Relaxed structures from a DFT study of the reaction CH3* + H* → CH4(g) (recombinative desorption) at the two atoms of the upper terrace's last dimer (Ge-CH3 and Ge-H) on otherwise H-covered Si(001)-2×1 with rebonded SB steps

They can include metastable forms and reference structures, such as a clean host or a free molecule. Learned potentials proposed many of the starting structures, and made any amorphous part.

A slab (CGe2H94Si202), relaxed in r2SCAN+rVV10 with the first 128 atoms held:
299
Lattice="15.3748 0 0 0 30.7495 0 0 0 25" pbc="T T F"
H 1.922 0.789 6
H 5.766 0.789 6
H 9.609 0.789 6
H 13.453 0.789 6
H 1.922 3.055 6
H 5.766 3.055 6
H 9.609 3.055 6
H 13.453 3.055 6
H 1.922 4.633 6
H 5.766 4.633 6
H 9.609 4.633 6
H 13.453 4.633 6
H 1.922 6.899 6
H 5.766 6.899 6
H 9.609 6.899 6
H 13.453 6.899 6
H 1.922 8.476 6
H 5.766 8.476 6
H 9.609 8.476 6
H 13.453 8.476 6
H 1.922 10.742 6
H 5.766 10.742 6
H 9.609 10.742 6
H 13.453 10.742 6
H 1.922 12.32 6
H 5.766 12.32 6
H 9.609 12.32 6
H 13.453 12.32 6
H 1.922 14.586 6
H 5.766 14.586 6
H 9.609 14.586 6
H 13.453 14.586 6
H 1.922 16.164 6
H 5.766 16.164 6
H 9.609 16.164 6
H 13.453 16.164 6
H 1.922 18.43 6
H 5.766 18.43 6
H 9.609 18.43 6
H 13.453 18.43 6
H 1.922 20.007 6
H 5.766 20.007 6
H 9.609 20.007 6
H 13.453 20.007 6
H 1.922 22.273 6
H 5.766 22.273 6
H 9.609 22.273 6
H 13.453 22.273 6
H 1.922 23.851 6
H 5.766 23.851 6
H 9.609 23.851 6
H 13.453 23.851 6
H 1.922 26.117 6
H 5.766 26.117 6
H 9.609 26.117 6
H 13.453 26.117 6
H 1.922 27.695 6
H 5.766 27.695 6
H 9.609 27.695 6
H 13.453 27.695 6
H 1.922 29.961 6
H 5.766 29.961 6
H 9.609 29.961 6
H 13.453 29.961 6
Si 1.922 1.922 6.968
Si 5.766 1.922 6.968
Si 9.609 1.922 6.968
Si 13.453 1.922 6.968
Si 1.922 5.766 6.968
Si 5.766 5.766 6.968
Si 9.609 5.766 6.968
Si 13.453 5.766 6.968
Si 1.922 9.609 6.968
Si 5.766 9.609 6.968
Si 9.609 9.609 6.968
Si 13.453 9.609 6.968
Si 1.922 13.453 6.968
Si 5.766 13.453 6.968
Si 9.609 13.453 6.968
Si 13.453 13.453 6.968
Si 1.922 17.297 6.968
Si 5.766 17.297 6.968
Si 9.609 17.297 6.968
Si 13.453 17.297 6.968
Si 1.922 21.14 6.968
Si 5.766 21.14 6.968
Si 9.609 21.14 6.968
Si 13.453 21.14 6.968
Si 1.922 24.984 6.968
Si 5.766 24.984 6.968
Si 9.609 24.984 6.968
Si 13.453 24.984 6.968
Si 1.922 28.828 6.968
Si 5.766 28.828 6.968
Si 9.609 28.828 6.968
Si 13.453 28.828 6.968
Si 0 1.922 8.327
Si 3.844 1.922 8.327
Si 7.687 1.922 8.327
Si 11.531 1.922 8.327
Si 0 5.766 8.327
Si 3.844 5.766 8.327
Si 7.687 5.766 8.327
Si 11.531 5.766 8.327
Si 0 9.609 8.327
Si 3.844 9.609 8.327
Si 7.687 9.609 8.327
Si 11.531 9.609 8.327
Si 0 13.453 8.327
Si 3.844 13.453 8.327
Si 7.687 13.453 8.327
Si 11.531 13.453 8.327
Si 0 17.297 8.327
Si 3.844 17.297 8.327
Si 7.687 17.297 8.327
Si 11.531 17.297 8.327
Si 0 21.14 8.327
Si 3.844 21.14 8.327
Si 7.687 21.14 8.327
Si 11.531 21.14 8.327
Si 0 24.984 8.327
Si 3.844 24.984 8.327
Si 7.687 24.984 8.327
Si 11.531 24.984 8.327
Si 0 28.828 8.327
Si 3.844 28.828 8.327
Si 7.687 28.828 8.327
Si 11.531 28.828 8.327
Si 0 3.844 9.63
Si 3.843 3.844 9.63
Si 7.688 3.843 9.629
Si 11.531 3.843 9.63
Si 3.862 11.526 9.614
Si 7.669 11.526 9.616
Si 11.549 11.526 9.617
Si 15.355 11.526 9.615
Si 3.863 26.911 9.615
Si 7.668 26.911 9.615
Si 11.551 26.911 9.615
Si 15.355 26.911 9.615
Si 3.871 15.38 9.67
Si 7.666 15.38 9.672
Si 11.552 15.38 9.672
Si 15.348 15.38 9.67
Si 3.876 19.22 9.709
Si 7.656 19.219 9.711
Si 11.563 19.219 9.711
Si 15.342 19.219 9.71
Si 3.868 23.057 9.668
Si 7.662 23.057 9.668
Si 11.556 23.057 9.668
Si 15.35 23.057 9.669
Si -0.001 7.717 9.793
Si 3.845 7.717 9.793
Si 7.685 7.717 9.793
Si 11.533 7.717 9.793
Si 3.846 30.719 9.794
Si 7.685 30.719 9.794
Si 11.533 30.719 9.794
Si 15.373 30.719 9.794
Si 1.922 3.843 10.944
Si 5.766 3.843 10.944
Si 9.609 3.842 10.944
Si 13.453 3.843 10.944
Si 1.922 11.496 10.868
Si 9.609 11.497 10.874
Si 1.922 26.94 10.869
Si 9.609 26.941 10.868
Si 5.764 11.576 10.954
Si 13.454 11.577 10.956
Si 1.922 15.381 10.952
Si 9.61 15.377 10.966
Si 1.922 19.219 11.005
Si 9.61 19.217 11.01
Si 1.922 23.057 10.953
Si 9.609 23.058 10.951
Si 5.765 26.858 10.957
Si 13.453 26.858 10.957
Si 5.769 15.428 11.076
Si 13.45 15.428 11.076
Si 5.765 23.011 11.072
Si 13.453 23.011 11.072
Si 1.922 7.756 11.233
Si 5.764 7.774 11.242
Si 9.609 7.754 11.232
Si 13.454 7.774 11.242
Si 5.764 19.223 11.17
Si 13.454 19.222 11.172
Si 1.922 30.679 11.234
Si 5.765 30.66 11.244
Si 9.609 30.68 11.233
Si 13.453 30.66 11.244
Si 1.922 13.393 12.16
Si 9.608 13.388 12.176
Si 1.922 25.044 12.161
Si 9.609 25.045 12.16
Si 5.766 13.465 12.336
Si 13.454 13.466 12.337
Si 1.922 17.269 12.303
Si 9.61 17.269 12.315
Si 1.922 21.168 12.304
Si 9.609 21.171 12.303
Si 5.765 24.969 12.338
Si 13.453 24.968 12.338
Si 1.922 2.009 12.428
Si 5.765 2.003 12.426
Si 9.609 2.009 12.429
Si 13.453 2.003 12.426
Si 1.922 5.677 12.428
Si 5.765 5.683 12.425
Si 9.609 5.676 12.427
Si 13.453 5.683 12.425
Si 1.922 9.847 12.524
Si 9.609 9.839 12.521
Si 1.922 28.589 12.525
Si 9.609 28.59 12.523
Si 5.762 9.873 12.553
Si 13.456 9.872 12.554
Si 5.764 17.28 12.552
Si 13.456 17.278 12.555
Si 5.765 21.168 12.555
Si 13.453 21.167 12.556
Si 5.765 28.559 12.558
Si 13.453 28.559 12.558
Si -0.001 2.638 13.641
Si 3.845 2.638 13.641
Si 7.686 2.637 13.641
Si 11.533 2.637 13.641
Si 3.845 5.048 13.641
Si 7.686 5.048 13.641
Si 11.533 5.048 13.641
Si 15.373 5.048 13.641
Si 0.063 13.131 13.566
Si 3.782 13.131 13.564
Si 7.742 13.111 13.569
Si 11.477 13.108 13.566
Si 0.063 25.305 13.567
Si 3.781 25.305 13.567
Si 7.75 25.309 13.565
Si 11.469 25.309 13.566
Si 0.024 10.632 13.734
Si 3.82 10.632 13.733
Si 7.707 10.619 13.731
Si 11.511 10.617 13.733
Si 0.024 27.803 13.736
Si 3.82 27.803 13.736
Si 7.711 27.806 13.734
Si 11.507 27.806 13.734
Si 0.117 17.182 13.804
Si 3.729 17.183 13.802
Si 7.795 17.208 13.804
Si 11.424 17.211 13.808
Si 0.116 21.258 13.804
Si 3.728 21.258 13.803
Si 7.803 21.27 13.802
Si 11.415 21.27 13.803
Si 0.711 15.067 14.898
Si 3.133 15.067 14.895
Ge 10.854 15.069 14.949
Si 0.712 23.371 14.9
Si 3.132 23.371 14.9
Si 8.399 23.38 14.9
Si 10.819 23.38 14.9
H -0.001 2.111 15.039
H 3.845 2.111 15.039
H 7.686 2.111 15.039
H 11.532 2.111 15.039
H -0.001 5.575 15.039
H 3.844 5.575 15.039
H 7.686 5.575 15.038
H 11.532 5.575 15.038
Ge 8.341 15.069 14.98
Si 0.715 19.22 14.98
Si 3.13 19.22 14.98
Si 8.4 19.239 14.98
Si 10.816 19.24 14.984
H 0.039 10.14 15.144
H 3.805 10.141 15.143
H 7.721 10.122 15.139
H 11.496 10.121 15.141
H 0.039 28.294 15.145
H 3.804 28.295 15.145
H 7.727 28.297 15.144
H 11.491 28.297 15.144
H 0.23 15.068 16.313
H 3.617 15.068 16.31
H 0.227 23.37 16.313
H 3.617 23.37 16.313
H 7.912 23.377 16.312
H 11.306 23.377 16.313
H 11.372 15.067 16.402
H 0.222 19.219 16.39
H 3.624 19.219 16.389
H 7.907 19.239 16.392
H 11.308 19.239 16.395
H 6.561 15.142 16.796
C 7.648 15.07 16.823
H 7.936 14.148 17.326
H 8.051 15.923 17.369
